Relaxed structures: AuW on amorphous ZrO2

The learned potential PET-MAD made the oxide and the electrode by melting and quenching. DFT then relaxed the atoms toward forces of 0.1 eV/Å.

A periodic stack of oxide and electrode (Au37O84W37Zr42), relaxed in r2SCAN:
200
Lattice="10.5 0 0 0 10.5 0 0 0 27.1652" pbc="T T T"
Zr 2.099 2.214 0.019
Zr 2.059 7.827 0.058
Zr 9.745 0.1 0.311
O 3.463 3.739 0.544
Zr 7.478 2.595 0.602
Zr 9.912 5.212 0.621
O 0.786 9.282 0.67
O 3.71 6.274 0.827
O 3.261 0.848 1.048
O 1.033 6.336 1.003
O 0.932 3.746 1.102
O 5.966 9.28 1.052
O 6.375 6.686 1.192
O 3.239 8.758 1.366
O 0.679 1.221 1.484
O 6.033 1.367 1.643
O 6.028 4.011 1.617
O 8.746 3.901 1.752
O 8.698 9.134 1.827
O 8.585 1.188 1.857
Zr 2.455 4.975 1.88
O 9.141 6.382 2.175
Zr 4.757 7.63 2.184
Zr 2.012 10.245 2.307
Zr 7.109 10.196 2.564
Zr 7.365 5.466 2.699
Zr 10.167 2.281 2.993
Zr 5.46 2.77 3.242
O 3.599 4.005 3.296
O 2.975 6.591 3.314
O 0.76 8.859 3.321
Zr 9.439 7.947 3.428
O 5.549 6.242 3.524
O 3.951 1.491 3.642
O 5.696 8.898 3.591
O 0.551 3.967 3.732
O 3.166 9.475 3.848
O 1.37 1.276 3.897
O 7.105 3.846 4.028
O 6.41 0.995 4.217
O 7.889 6.774 4.269
O 8.151 9.329 4.389
O 9.388 1.381 4.633
O 0.286 6.766 4.84
Zr 2.025 7.967 4.799
Zr 2.768 2.767 4.94
Zr 4.177 5.537 4.914
Zr 4.508 10.498 4.922
O 4.88 3.485 5.297
Zr 6.386 7.74 5.274
Zr 0.277 4.824 5.543
O 4.042 7.552 5.544
O 2.41 4.882 5.599
Zr 7.762 0.339 5.81
Zr 0.658 0.747 5.881
O 5.995 5.846 6.036
O 1.431 9.409 5.979
O 3.208 1.094 6.052
O 1.033 2.748 6.093
Zr 6.974 4.071 6.12
O 8.877 4.521 6.063
O 6.032 9.672 6.086
O 9.5 0.034 6.842
O 7.134 2.078 6.751
Au 8.405 7.728 7.723
Au 3.764 5 8.164
Au 3.449 2.331 8.338
Au 0.648 4.292 8.385
Au 3.384 7.629 8.373
Au 0.639 8.044 8.388
W 7.537 1.954 8.689
Au 3.989 10.168 8.784
W 9.194 10.448 8.81
Au 1.373 0.333 8.9
Au 6.126 6.74 8.872
Au 6.655 9.566 9.05
W 5.743 3.85 9.533
W 8.699 4.041 9.521
W 1.674 6.16 10.137
W 10.085 2.031 10.158
W 5.474 1.419 10.307
Au 9.371 6.722 10.264
W 2.519 3.845 10.384
W 4.365 6.494 10.934
W 2.322 8.463 11.073
Au 10.147 9.431 11.083
Au 7.055 5.51 11.277
W 4.932 9.236 11.272
W 7.703 0.296 11.356
Au 2.851 0.843 11.382
W 7.708 2.879 11.582
W 7.167 8.176 11.66
W 10.355 4.49 11.823
W 4.738 3.946 11.863
W 0.484 7.165 12.627
W 10.028 1.292 12.679
W 1.821 3.029 12.655
W 2.587 5.709 12.685
W 5.251 1.475 12.853
W 5.499 6.524 13.439
W 3.45 8.178 13.443
Au 1.192 9.795 13.4
Au 8.546 6.15 13.503
W 6.144 9.418 13.677
Au 8.927 9.124 13.769
W 7.714 1.285 13.899
Au 6.542 3.842 13.992
W 9.387 3.364 14.109
W 3.737 3.711 14.4
Au 3.625 0.208 14.521
W 1 4.795 14.633
W 1.435 1.793 14.85
W 1.382 7.456 15.012
W 3.518 6.074 15.479
W 9.772 0.812 15.678
W 7.246 7.753 15.673
W 4.887 8.368 15.809
W 6.037 5.625 15.948
Au 5.119 2.025 15.97
Au 9.008 5.466 16.13
Au 6.968 10.455 16.236
Au 7.761 2.726 16.391
Au 1.664 9.919 16.366
Au 9.831 8.47 16.462
W 2.626 3.474 16.614
W 0.069 3.155 16.685
Au 1.172 5.77 17.331
Au 4.266 10.309 17.622
Au 2.922 7.888 17.762
Au 4.086 5.372 18.106
Au 1.638 1.45 18.236
Au 9.385 1.059 18.349
Au 6.442 4.034 18.347
Au 6.521 6.909 18.321
Au 8.007 9.189 18.404
Au 4.161 2.484 18.634
Au 9.385 6.728 18.609
Au 9.223 3.956 18.774
O 2.58 0.072 20.398
O 3.148 7.241 20.578
O 2.149 4.1 20.787
O 10.102 6.507 20.804
O 7.568 0.934 20.969
Zr 2.137 1.888 21.045
O 0.132 2.273 21.074
O 5.035 4.623 21.058
O 6.992 6.799 21.136
O 8.702 4.086 21.218
Zr 0.246 4.635 21.309
O 5.308 9.532 21.303
Zr 3.273 9.018 21.422
Zr 3.402 5.544 21.647
Zr 6.859 4.89 21.682
O 3.95 2.021 21.933
Zr 8.787 2.086 21.907
Zr 5.795 0.963 22.096
O 1.357 9.102 22.287
Zr 10.425 7.713 22.375
Zr 6.522 8.228 22.384
O 8.639 8.646 22.384
O 6.831 2.804 22.494
O 1.481 6.14 22.495
O 4.682 7.252 22.932
O 0.291 3.822 23.207
O 1.797 1.437 23.292
O 6.774 10.154 23.342
O 3.096 4.498 23.437
O 3.522 9.531 23.467
O 9.336 1.06 23.653
O 6.788 5.191 23.661
O 9.926 6.348 23.847
O 5.25 1.649 23.983
Zr 3.434 2.57 24.045
Zr 8.556 9.659 24.236
Zr 1.649 10.109 24.233
O 8.528 3.491 24.372
Zr 1.342 5.238 24.378
O 10.462 8.98 24.393
Zr 6.522 3.111 24.613
O 7.439 7.788 24.558
Zr 4.125 7.954 24.778
Zr 10.252 2.541 24.889
Zr 8.399 5.656 24.898
O 4.758 3.892 25.309
O 1.737 3.297 25.375
O 2.49 6.645 25.417
O 3.461 1.372 25.797
O 10.215 4.739 25.82
O 2.631 9.123 25.768
O 5.345 9.3 25.782
O 0.702 0.845 25.912
O 5.414 6.725 25.941
O 6.384 1.681 26.282
O 8.306 9.686 26.307
O 7.111 4.275 26.416
O 9.138 2.047 26.654
O 8.544 6.597 26.708
Zr 6.946 8.006 26.691
Zr 4.922 0.42 26.934
Zr 5.114 4.953 26.979

A periodic stack of oxide and electrode (Au37O84W37Zr42), relaxed in r2SCAN:
200
Lattice="10.5 0 0 0 10.5 0 0 0 27.3432" pbc="T T T"
Zr 6.302 8.151 0.062
Zr 7.725 1.448 0.233
Zr 3.766 10.259 0.313
Zr 3.51 3.105 0.747
O 6.796 10.146 0.736
O 7.147 3.378 0.901
O 0.122 4.915 0.922
O 5.648 6.322 1.039
O 1.614 2.227 1.07
Zr 9.684 6.568 1.13
O 4.532 8.586 1.157
O 9.53 2.361 1.289
O 7.859 7.924 1.425
O 2.048 10.065 1.439
O 4.416 1.316 1.644
O 1.882 7.171 1.771
O 10.126 10.233 1.91
O 3.768 4.562 2.118
Zr 3.869 6.867 2.206
O 8.391 5.338 2.376
Zr 8.147 9.636 2.45
O 7.534 1.256 2.48
Zr 0.629 1.63 2.716
Zr 8.042 3.289 2.781
O 9.879 7.503 3.044
Zr 1.235 8.669 2.958
Zr 5.502 0.929 3.429
O 3.206 8.404 3.556
O 6.438 9.628 3.599
O 5.865 2.982 3.739
O 2.237 2.627 3.75
O 9.835 2.809 3.799
O 4.877 6.239 3.883
O 1.178 0.123 4.043
Zr 3.99 4.244 4.182
Zr 8.617 6.263 4.189
O 2.399 5.404 4.427
O 8.954 9.828 4.393
O 3.909 0.429 4.599
O 7.937 4.231 4.704
O 1.093 8.223 5.144
O 7.324 7.406 5.189
O 6.587 1.07 5.401
O 10.023 5.672 5.418
Zr 2.394 1.652 5.495
Zr 3.29 9.091 5.468
Zr 7.246 9.627 5.635
Zr 9.834 3.453 5.801
O 5.415 4.77 5.81
Zr 5.392 6.785 5.827
O 3.971 2.833 5.854
Zr 6.507 3.064 5.922
Zr 0.028 10.02 5.855
O 0.241 1.578 6.01
Zr 1.495 6.121 5.957
O 5.294 8.887 6.01
O 3.4 7.132 6.232
O 1.163 4.084 6.501
O 2.122 10.331 6.533
O 8.239 3.019 6.915
O 8.835 9.595 6.888
Au 3.919 3.404 8.195
Au 10.305 8.206 8.255
Au 6.429 6.559 8.508
Au 1.262 3.727 8.777
Au 2.015 6.575 8.761
Au 5.548 1.31 8.878
Au 5.727 9.149 9.087
Au 6.506 3.929 9.269
Au 0.192 0.165 9.8
Au 9.306 2.751 9.811
W 4.284 5.538 9.926
Au 7.865 0.295 10.047
Au 9.907 5.545 10.089
Au 8.323 7.975 10.166
Au 3.116 0.422 10.257
Au 3.305 8.151 10.612
W 0.665 8.023 10.801
W 3.921 3.227 10.972
W 1.313 2.487 11.18
W 1.964 5.12 11.216
Au 5.856 7.398 11.277
Au 5.691 1.054 11.695
Au 7.343 3.28 11.819
Au 8.089 5.981 12.177
W 9.398 1.047 12.298
W 9.967 3.685 12.446
W 1.211 10.29 12.403
W 9.496 8.896 12.459
W 4.643 5.387 12.589
W 0.324 6.391 12.807
Au 6.947 9.364 12.806
W 3.242 1.467 12.907
Au 4.216 9.404 12.984
W 2.801 7.087 13.25
W 5.237 3.033 13.564
W 2.289 4.037 13.583
W 5.811 7.205 14.138
W 0.68 1.933 14.271
W 6.924 4.901 14.401
W 8.076 2.478 14.46
W 8.627 0.085 14.614
W 5.799 0.678 14.636
Au 8.518 7.27 14.698
Au 0.396 8.672 14.682
Au 10.035 4.728 14.927
W 2.489 10.265 14.904
W 4.069 5.176 15.268
W 3.51 2.363 15.459
W 1.769 6.374 15.463
W 3.942 8.097 15.701
Au 6.512 9 16.301
W 5.91 3.306 16.495
W 1.53 3.812 16.519
W 9.749 2.333 16.591
W 4.32 0.354 16.83
W 8.158 4.682 16.818
W 5.978 6.259 16.858
W 1.611 1.138 16.97
Au 9.72 9.916 17.03
Au 7.356 1.038 17.062
Au 1.654 8.6 17.279
Au 8.478 7.495 17.528
Au 3.285 5.946 17.849
Au 0.288 6.068 17.864
Au 3.544 2.958 18.209
Au 4.482 8.565 18.508
W 5.877 4.448 18.836
W 8.605 2.892 18.996
W 0.502 3.638 18.977
Au 2.703 0.064 19.184
Au 0.079 0.865 19.187
Au 5.474 1.022 19.157
W 8.291 5.334 19.291
Au 6.115 6.959 19.782
O 4.914 3.911 20.632
O 1.336 3.617 20.74
O 2.03 6.498 20.688
O 9.352 6.078 20.801
O 8.267 2.311 20.892
O 7.504 8.948 21.118
O 2.523 9.66 21.278
Zr 3.477 7.601 21.427
O 9.879 0.358 21.533
Zr 7.806 0.274 21.6
O 5.955 1.25 21.581
Zr 6.655 3.493 21.646
Zr 10.247 2.583 21.785
Zr 0.568 6.23 22.018
Zr 8.082 7.227 22.012
Zr 4.072 0.352 22.129
O 10.044 8.111 22.067
Zr 3.397 3.97 22.217
O 2.932 1.964 22.343
O 4.363 6.038 22.342
O 10.038 4.379 22.594
O 7.306 5.177 22.647
Zr 0.753 9.661 22.564
O 1.943 7.796 22.937
O 4.569 8.974 22.952
O 1.934 5.064 23.082
O 5.269 3.648 23.217
O 8.525 2.527 23.376
O 0.504 1.506 23.468
O 6.643 7.628 23.471
O 7.76 10.477 23.589
O 2.427 10.177 23.786
O 9.209 6.495 23.9
O 4.797 0.87 24.023
Zr 5.701 5.919 24.028
Zr 8.864 4.37 24.34
O 3.178 3.379 24.448
Zr 6.092 9.518 24.399
O 10.236 9.521 24.511
Zr 2.36 1.491 24.66
Zr 9.319 1.078 24.752
Zr 2.8 8.286 24.817
O 3.751 6.465 24.869
Zr 5.293 2.628 25.123
O 6.83 4.331 25.118
Zr 2.093 5.204 25.153
O 0.185 4.456 25.292
O 1.256 7.091 25.363
Zr 9.375 7.819 25.424
O 7.571 8.714 25.719
O 6.674 1.388 25.835
O 6.034 6.633 25.913
O 0.794 1.389 25.988
O 8.98 2.787 25.97
O 4.83 9.205 25.959
O 2.263 9.57 26.347
O 3.676 1.538 26.378
O 9.129 0.27 26.672
O 8.546 6.121 26.748
O 4.951 3.829 26.789
O 2.243 4.107 26.848
Zr 0.233 3.319 27.141
Zr 6.637 5.062 27.156
O 10.26 8.23 27.26
Zr 0.505 10.124 27.294

A periodic stack of oxide and electrode (Au37O84W37Zr42), relaxed in r2SCAN:
200
Lattice="10.5 0 0 0 10.5 0 0 0 27.0058" pbc="T T T"
Zr 8.075 9.456 0.046
O 4.594 10.306 0.041
O 3.824 3.311 0.143
O 8.885 4.373 0.064
Zr 6.436 6.359 0.072
Zr 1.54 5.681 0.186
Zr 3.624 8.576 0.205
Zr 7.741 2.603 0.259
O 0.393 1.109 0.473
Zr 1.915 2.467 0.733
O 5.865 1.835 0.834
O 4.696 6.828 0.804
O 8.316 0.786 0.926
O 6.557 4.438 1.085
O 6.538 9.122 1.34
O 7.929 6.795 1.419
O 2.287 7.275 1.366
O 10.476 6.268 1.525
O 1.722 4.285 1.652
O 9.29 9.165 1.832
O 3.381 1.388 1.872
Zr 4.898 3.601 1.855
Zr 8.87 5.054 2.115
Zr 5.295 0.237 2.166
Zr 9.842 0.773 2.296
O 8.666 2.855 2.292
O 3.976 9.097 2.295
Zr 0.536 7.943 2.579
O 0.972 2.102 2.81
O 0.983 9.962 2.83
O 3.808 4.966 2.965
Zr 3.942 7.056 3
Zr 7.561 8.273 2.966
O 6.016 6.943 3.208
O 5.491 2.332 3.264
O 6.859 10.246 3.479
Zr 2.398 0.758 3.578
O 10.151 4.455 3.667
Zr 1.697 4.117 3.799
O 7.556 4.825 3.87
O 1.987 7.398 3.946
O 9.469 7.548 3.886
O 9.241 0.976 4.266
O 4.231 0.245 4.429
O 2.957 2.651 4.389
Zr 8.613 3.085 4.445
O 7.258 8.252 5.05
Zr 6.335 6.127 5.13
O 4.324 7.006 5.051
Zr 4.911 2.695 5.232
Zr 7.237 10.441 5.447
O 1.709 0.375 5.545
O 6.996 2.009 5.459
O 2.041 5.039 5.48
O 5.382 4.499 5.782
O 10.014 2.805 5.857
Zr 2.385 6.93 5.943
Zr 9.153 7.679 5.965
Zr 10.413 0.917 6.173
O 9.055 9.827 6.241
O 8.045 6.075 6.311
O 0.51 7.434 6.401
Zr 3.784 10.347 6.386
O 5.752 9.965 6.669
O 4.157 1.768 6.84
O 2.965 8.655 7.016
Au 5.808 7.981 8.138
Au 5.271 5.24 8.372
Au 1.532 1.671 8.639
Au 7.255 3.107 8.678
Au 10.025 3.649 8.659
Au 8.262 5.806 8.736
Au 2.281 4.573 8.886
Au 1.7 9.213 8.908
Au 9.425 0.905 8.981
Au 4.405 2.476 9.091
Au 6.551 0.488 9.158
Au 8.25 8.731 9.324
Au 3.534 6.912 9.786
Au 0.692 6.833 10.118
W 6.288 6.861 10.557
Au 4.99 9.335 10.659
Au 2.803 0.592 10.795
W 10.309 9.553 10.918
Au 5.498 4.306 11.05
W 8.191 3.799 11.163
Au 0.391 4.297 11.214
W 8.695 6.649 11.323
W 7.948 1.256 11.378
Au 2.916 3.229 11.445
W 0.024 1.579 11.645
W 2.283 8.565 11.589
W 5.272 1.575 11.724
W 7.479 8.771 12.245
W 4.52 7.329 12.535
Au 1.857 5.872 12.874
W 0.036 7.934 12.857
W 6.693 5.917 13.127
W 4.12 10.045 13.204
W 1.527 0.069 13.321
W 9.137 4.99 13.299
W 6.629 3.155 13.433
Au 4.259 4.715 13.527
W 9.403 10.259 13.502
W 9.186 2.373 13.682
W 1.387 3.093 13.704
W 6.655 0.573 13.757
W 3.797 2.006 14.017
W 8.262 7.612 14.345
W 2.682 7.79 14.588
W 5.758 8.558 14.595
Au 0.06 6.3 15.259
W 2.407 4.804 15.509
W 0.332 8.969 15.486
Au 0.3 1.183 15.602
Au 7.413 5.089 15.695
W 2.737 10.147 15.714
W 4.673 6.287 15.761
W 5.144 0.795 15.941
Au 10.144 3.772 15.947
Au 7.564 2.237 15.957
W 5.104 3.487 15.966
Au 8.172 9.953 15.966
W 2.695 2.53 16.6
W 1.937 7.325 16.974
Au 6.983 7.667 16.989
W 4.243 8.485 17.084
Au 9.758 8.042 17.839
Au 0.936 10.233 17.938
Au 9.411 1.876 17.954
W 6.918 3.499 18.243
W 3.122 4.991 18.24
Au 0.424 5.262 18.216
W 5.601 5.63 18.227
Au 6.296 10.002 18.217
Au 3.605 0.452 18.465
Au 8.339 5.831 18.536
W 4.496 2.968 18.674
Au 1.421 2.561 18.916
Au 2.798 8.372 19.362
O 7.889 0.286 20.084
O 7.561 3.062 20.122
O 5.414 6.596 20.084
O 2.83 5.29 20.268
Zr 6.299 1.398 20.398
O 4.633 2.806 20.756
O 1.115 7.502 20.946
Zr 4.735 4.911 20.996
O 0.135 3.339 21.117
Zr 0.932 5.537 21.117
O 7.472 8.302 21.079
Zr 5.331 8.472 21.097
O 0.188 10.377 21.191
O 5.198 10.476 21.442
O 9.342 5.555 21.532
Zr 8.747 9.935 21.641
Zr 8.663 3.6 21.691
O 2.565 0.328 22.079
O 6.72 5.023 22.084
O 3.539 8.158 22.146
Zr 1.497 9.072 22.159
Zr 0.788 1.67 22.29
O 9.043 1.578 22.412
Zr 7.912 6.769 22.372
O 2.516 2.764 22.572
Zr 4.138 1.468 22.673
O 6.282 2.18 22.674
O 9.59 8.259 22.711
O 4.274 5.177 23.045
O 1.709 5.499 22.987
O 5.967 7.726 23.032
O 7.502 10.1 23.275
O 8.146 3.689 23.745
O 0.613 0.2 23.793
O 0.386 3.243 23.847
Zr 3.417 6.939 23.856
O 1.583 7.997 23.934
Zr 5.975 4.127 23.954
Zr 7.75 1.492 24.137
O 8.759 6.22 24.164
O 4.754 0.364 24.302
Zr 2.312 3.975 24.28
O 4.203 2.959 24.368
Zr 6.008 9.193 24.544
Zr 10.167 7.651 24.597
Zr 9.65 4.247 25.152
O 4.312 8.146 25.234
O 6.138 5.438 25.341
O 6.464 2.657 25.459
O 2.829 5.748 25.459
O 9.034 2.187 25.637
O 7.085 0.14 25.68
Zr 0.918 0.131 25.766
O 0.142 6.087 25.773
O 9.726 9.191 25.807
O 2.51 1.412 25.921
O 7.06 8.019 25.897
Zr 4.646 1.627 26.077
O 1.181 3.797 26.176
O 1.864 9.1 26.487

A periodic stack of oxide and electrode (Au37O84W37Zr42), relaxed in r2SCAN:
200
Lattice="10.5 0 0 0 10.5 0 0 0 27" pbc="T T T"
O 4.657 2.343 0.008
Zr 9.025 8.839 0.255
Zr 7.046 5.518 0.397
O 2.722 0.302 0.456
Zr 9.992 3.934 0.519
Zr 3.884 7.223 0.478
O 5.083 8.935 0.583
O 8.671 2.202 0.705
O 1.233 2.624 0.706
Zr 6.603 2.131 1.087
O 7.547 7.615 1.135
O 2.152 8.093 1.077
O 0.157 10.316 1.146
O 0.868 5.088 1.316
O 5.3 6.083 1.37
O 3.283 3.957 1.637
O 10.084 7.682 1.59
O 8.054 10.106 1.723
O 6.386 3.979 1.794
O 8.603 5.186 1.813
O 5.402 0.717 1.934
Zr 2.078 9.816 2.199
Zr 6.243 9.286 2.288
Zr 9.519 1.072 2.476
Zr 1.273 6.668 2.459
O 9.996 3.124 2.656
Zr 1.695 3.162 2.819
O 3.486 6.832 2.786
Zr 4.434 4.892 2.973
Zr 8.617 7.132 2.975
O 1.275 1.038 3.139
O 7.59 1.912 3.126
O 4.01 9.511 3.258
Zr 7.924 3.955 3.375
O 6.642 7.794 3.59
O 3.737 2.697 3.688
O 2.054 4.994 3.652
O 1.522 8.594 3.753
O 10.426 6.488 3.947
Zr 4.507 0.938 4.23
O 5.985 4.239 4.152
O 8.995 8.658 4.26
O 6.506 10.307 4.332
O 8.103 5.689 4.391
O 9.574 0.91 4.501
Zr 3.575 7.763 4.687
O 1.205 3.017 4.955
O 4.052 5.574 5.067
O 2.944 0.445 5.326
Zr 7.708 1.291 5.315
Zr 1.035 1.015 5.398
O 8.252 3.32 5.386
Zr 0.046 7.898 5.499
Zr 7.122 8.577 5.508
O 5.682 1.958 5.622
Zr 1.928 4.844 5.706
O 1.984 7.039 5.763
O 5.14 8.278 5.785
Zr 5.22 4.011 5.986
O 0.283 9.744 6.312
Zr 8.551 5.214 6.351
O 8.662 7.312 6.351
O 8.005 10.198 6.581
O 3.308 3.613 6.654
O 0.129 5.202 6.699
O 6.528 5.23 6.895
W 9.598 10.014 8.033
Au 0.58 1.866 8.105
Au 5.836 1.961 8.182
Au 8.589 3.07 8.4
W 2.829 3.508 8.581
W 0.599 4.672 8.79
W 6.164 4.67 8.938
Au 3.569 6.125 8.945
Au 0.641 7.506 8.908
Au 3.054 8.843 8.951
Au 8.652 5.934 9.189
Au 6.864 10.325 9.525
Au 3.534 1 9.555
Au 6.247 7.44 9.676
W 8.887 8.576 9.946
W 0.883 10.296 10.059
W 9.228 1.066 10.343
W 6.857 2.716 10.562
W 4.356 3.829 10.578
W 1.503 2.452 10.735
W 9.627 3.751 10.935
W 1.87 5.098 11.036
Au 4.774 9.322 11.035
W 7.023 5.147 11.321
W 10.109 6.355 11.557
Au 2.178 7.904 11.611
Au 4.378 6.187 11.95
W 10.103 9.184 12.115
Au 2.585 0.213 12.307
Au 5.168 1.358 12.277
Au 7.646 7.701 12.355
W 7.839 10.488 12.364
W 0.092 1.375 12.694
W 8.171 2.646 12.918
Au 3.151 3.258 12.95
W 0.532 3.973 13.237
W 5.84 4.048 13.351
W 8.581 5.276 13.627
W 0.779 6.675 13.749
Au 5.698 9.252 13.657
W 6.201 6.428 14.263
Au 3.461 7.548 14.264
Au 1.24 9.438 14.39
W 9.097 7.93 14.624
W 9.089 0.13 14.653
W 6.55 1.355 14.668
Au 1.746 1.839 14.945
Au 2.505 5.015 15.117
W 9.497 2.77 15.182
Au 3.894 10.469 15.397
Au 4.366 2.961 15.484
W 7.108 3.804 15.637
W 10.071 5.272 15.716
W 7.127 9.617 16.138
W 7.735 6.446 16.289
Au 0.709 7.564 16.541
Au 5.047 7.676 16.491
Au 0.506 0.022 16.846
W 8.43 1.187 17.143
W 5.733 1.29 17.213
Au 1.219 3.447 17.208
W 8.967 8.784 17.702
Au 8.998 3.815 17.833
Au 5.716 5.311 17.802
Au 2.741 8.673 17.801
Au 2.673 5.906 17.88
Au 2.882 0.892 18.029
Au 3.795 3.448 18.273
W 5.234 9.643 18.469
Au 9.4 6.309 18.746
W 6.863 7.789 18.655
Au 10.418 1.705 19.03
Au 6.586 2.957 18.964
W 7.51 0.061 19.172
O 9.235 9.485 19.84
O 4.289 9.334 20.27
O 1.317 7.69 20.503
O 6.533 7.432 20.616
O 7.156 4.432 20.714
Zr 3.347 0.828 20.848
Zr 2.295 4.537 20.846
O 0.346 4.654 20.8
O 2.757 2.65 21.016
O 3.779 6.08 21.006
Zr 9.984 7.984 21.001
O 7.538 0.442 21.182
Zr 3.07 7.96 21.306
Zr 6.08 9.436 21.501
Zr 5.8 5.689 21.624
Zr 9.628 0.9 21.712
O 8.639 2.693 21.716
Zr 9.009 4.738 21.684
O 5.111 0.904 21.772
Zr 6.591 2.452 21.84
O 2.482 10.01 22.087
O 5.22 3.855 22.337
O 9.974 9.444 22.431
O 9.607 6.686 22.544
O 0.632 1.785 22.614
O 4.643 8.595 22.743
O 2.254 4.587 22.89
O 7.348 5.423 23.066
O 7.192 8.717 23.11
O 2.278 7.502 23.228
O 9.744 4.236 23.532
O 4.982 6.207 23.535
O 8.642 0.79 23.662
O 6.875 2.613 23.872
Zr 1.002 3.236 23.877
Zr 2.883 9.32 24.031
Zr 8.873 9.352 24.2
Zr 6.038 4.443 24.419
Zr 3.067 5.905 24.447
Zr 9.903 6.023 24.612
Zr 5.819 8.053 24.591
O 4.112 4.131 24.921
O 4.623 10.054 24.897
O 1.411 10.086 25.025
O 1.121 5.183 25.097
O 2.151 2.255 25.284
Zr 8.145 1.87 25.366
O 3.763 7.752 25.364
O 9.875 7.942 25.379
O 10.12 2.624 25.615
O 7.417 8.778 25.637
O 6.21 6.283 25.709
O 9.349 0.053 25.959
O 7 3.698 26.218
O 9.02 5.354 26.277
Zr 0.829 0.915 26.38
O 6.675 0.91 26.402
O 3.114 5.629 26.568
Zr 4.637 0.307 26.74
Zr 3.097 3.518 26.674
